Relaxed structures: Fm-3m CaO(100) on P21/c HfO2(11-1)

4 cells of CaO(100) on 1 of HfO2(11-1), with [01-1] along [101]; the film is strained by −0.8% and −4.3% in the plane and +1.5% along its normal. The learned potential PET-MAD placed the film on the substrate, for up to three pairs of terminations. DFT then relaxed up to 6 Å on each side of the interface, with the rest of the substrate held and the rest of the film rigid, and the same atoms of each slab alone.

The interface (32 Ca, 24 Hf and 80 O atoms), relaxed in r2SCAN+rVV10:
136
Lattice="6.7011 0 0 3.2166 6.506 0 0 0 50.4" pbc="T T F"
O 4.355 2.137 6.589
O 1.394 1.304 7.035
O 6.086 4.485 7.134
O 5.948 0.157 7.539
Hf 6.097 2.254 7.484
O 3.078 4.288 7.697
Hf 4.458 5.872 7.758
Hf 2.988 2.244 8.02
Hf 7.857 5.16 8.045
O 3.2 0.106 8.543
O 7.709 3.191 8.747
O 4.912 2.402 9.079
O 4.22 6.134 9.72
O 8.156 5.437 10.102
O 2.738 2.02 10.32
Hf 6.169 6.36 10.644
O 5.993 4.32 10.799
Hf 7.93 3.392 10.883
Hf 4.686 2.76 11.072
O 6.627 1.845 11.186
Hf 9.644 6.339 11.35
O 3.189 4.167 11.648
O 4.452 0.744 11.857
O 4.879 6.458 12.227
O 7.72 3.814 12.897
O 4.93 3.023 13.267
O 9.41 6.116 13.476
Hf 2.956 3.932 13.786
O 2.761 1.908 13.926
Hf 4.698 1.02 14.045
Hf 1.467 0.35 14.217
O 6.621 5.967 14.336
Hf 6.426 3.943 14.477
O 6.673 1.759 14.787
O 4.452 4.853 14.995
O 8.363 4.062 15.366
O 4.503 1.417 16.035
O 1.714 0.626 16.406
O 6.194 3.72 16.614
Hf 6.441 1.535 16.924
O 9.462 6.017 17.064
Hf 4.698 5.129 17.184
Hf 8.168 4.459 17.355
O 3.404 3.57 17.475
Hf 3.209 1.546 17.615
O 6.673 5.868 17.925
O 1.235 2.456 18.134
O 5.147 1.665 18.504
O 4.503 5.526 19.173
O 8.393 4.743 19.558
O 2.974 1.318 19.755
Hf 6.437 5.653 20.042
O 6.237 3.642 20.259
Hf 1.466 2.714 20.381
Hf 4.938 2.093 20.511
O 6.848 1.155 20.576
Hf 3.202 5.635 20.731
O 3.439 3.467 21.065
O 4.693 0.065 21.303
O 5.161 5.899 21.64
O 7.987 2.91 22.37
O 5.134 2.286 22.716
O 2.963 5.362 22.803
Hf 5.019 0.272 23.337
Hf 3.141 3.209 23.314
Hf 4.958 6.119 23.589
O 6.915 5.262 23.758
O 3.142 1.175 23.879
Hf 6.649 3.181 24.141
O 6.86 0.946 24.228
O 4.681 4.254 24.379
O 1.849 3.446 24.787
O 6.323 2.948 26.19
Ca 1.449 1.34 26.632
Ca 4.611 4.548 26.784
Ca 8.103 4.558 26.784
O 6.286 6.176 26.841
Ca 4.709 1.284 26.882
O 9.66 6.2 26.933
O 3.104 2.872 27.103
O 7.991 4.545 29.234
Ca 6.298 6.192 29.221
Ca 9.684 6.173 29.245
O 1.356 1.322 29.26
O 4.777 1.301 29.253
Ca 3.027 2.923 29.297
O 4.714 4.537 29.269
Ca 6.39 2.927 29.356
Ca 1.392 1.301 31.692
Ca 4.743 1.301 31.692
O 3.034 2.927 31.692
O 6.385 2.927 31.692
Ca 4.676 4.554 31.692
Ca 8.026 4.554 31.692
O 6.318 6.18 31.692
O 9.668 6.18 31.692
O 1.392 1.301 34.124
O 4.743 1.301 34.124
Ca 3.034 2.927 34.124
Ca 6.385 2.927 34.124
O 4.676 4.554 34.124
O 8.026 4.554 34.124
Ca 6.318 6.18 34.124
Ca 9.668 6.18 34.124
Ca 1.392 1.301 36.557
Ca 4.743 1.301 36.557
O 3.034 2.927 36.557
O 6.385 2.927 36.557
Ca 4.676 4.554 36.557
Ca 8.026 4.554 36.557
O 6.318 6.18 36.557
O 9.668 6.18 36.557
O 1.392 1.301 38.99
O 4.743 1.301 38.99
Ca 3.034 2.927 38.99
Ca 6.385 2.927 38.99
O 4.676 4.554 38.99
O 8.026 4.554 38.99
Ca 6.318 6.18 38.99
Ca 9.668 6.18 38.99
Ca 1.395 1.301 41.412
Ca 4.746 1.301 41.412
O 3.034 2.928 41.398
O 6.385 2.928 41.398
Ca 4.679 4.554 41.412
Ca 8.029 4.554 41.412
O 6.318 6.181 41.398
O 9.668 6.181 41.398
O 1.393 1.298 43.779
O 4.743 1.298 43.779
Ca 3.035 2.925 43.822
Ca 6.386 2.925 43.822
O 4.676 4.551 43.779
O 8.027 4.551 43.779
Ca 6.319 6.178 43.822
Ca 9.669 6.178 43.822

The strained slab of Fm-3m CaO(100) alone (32 Ca and 32 O atoms), relaxed in r2SCAN+rVV10:
64
Lattice="6.7011 0 0 3.2166 6.506 0 0 0 30.24" pbc="T T F"
Ca 1.397 1.307 6.654
Ca 4.747 1.307 6.654
O 3.039 2.934 6.68
O 6.389 2.933 6.68
Ca 4.681 4.56 6.654
Ca 8.031 4.56 6.654
O 6.322 6.186 6.68
O 9.673 6.186 6.68
O 1.397 1.307 9.041
O 4.747 1.307 9.041
O 4.68 4.56 9.041
O 8.031 4.56 9.041
Ca 3.039 2.934 9.052
Ca 6.389 2.934 9.052
Ca 6.322 6.187 9.052
Ca 9.673 6.186 9.052
Ca 1.397 1.308 11.469
Ca 4.747 1.308 11.469
O 3.038 2.934 11.469
O 6.389 2.934 11.469
Ca 4.68 4.561 11.469
Ca 8.031 4.561 11.469
O 6.322 6.187 11.469
O 9.673 6.187 11.469
O 1.397 1.308 13.901
O 4.747 1.308 13.901
Ca 3.038 2.934 13.901
Ca 6.389 2.934 13.901
O 4.68 4.561 13.901
O 8.031 4.561 13.901
Ca 6.322 6.187 13.901
Ca 9.673 6.187 13.901
Ca 1.397 1.308 16.334
Ca 4.747 1.308 16.334
O 3.038 2.934 16.334
O 6.389 2.934 16.334
Ca 4.68 4.561 16.334
Ca 8.031 4.561 16.334
O 6.322 6.187 16.334
O 9.673 6.187 16.334
O 1.397 1.308 18.767
O 4.747 1.308 18.767
Ca 3.038 2.934 18.767
Ca 6.389 2.934 18.767
O 4.68 4.561 18.767
O 8.031 4.561 18.767
Ca 6.322 6.187 18.767
Ca 9.673 6.187 18.767
Ca 1.4 1.308 21.189
Ca 4.75 1.308 21.189
O 3.038 2.935 21.175
O 6.389 2.935 21.175
Ca 4.683 4.561 21.189
Ca 8.034 4.561 21.189
O 6.322 6.188 21.175
O 9.672 6.188 21.175
O 1.397 1.305 23.556
O 4.748 1.305 23.556
Ca 3.04 2.932 23.598
Ca 6.39 2.932 23.598
O 4.681 4.558 23.556
O 8.031 4.558 23.556
Ca 6.323 6.185 23.598
Ca 9.674 6.185 23.598
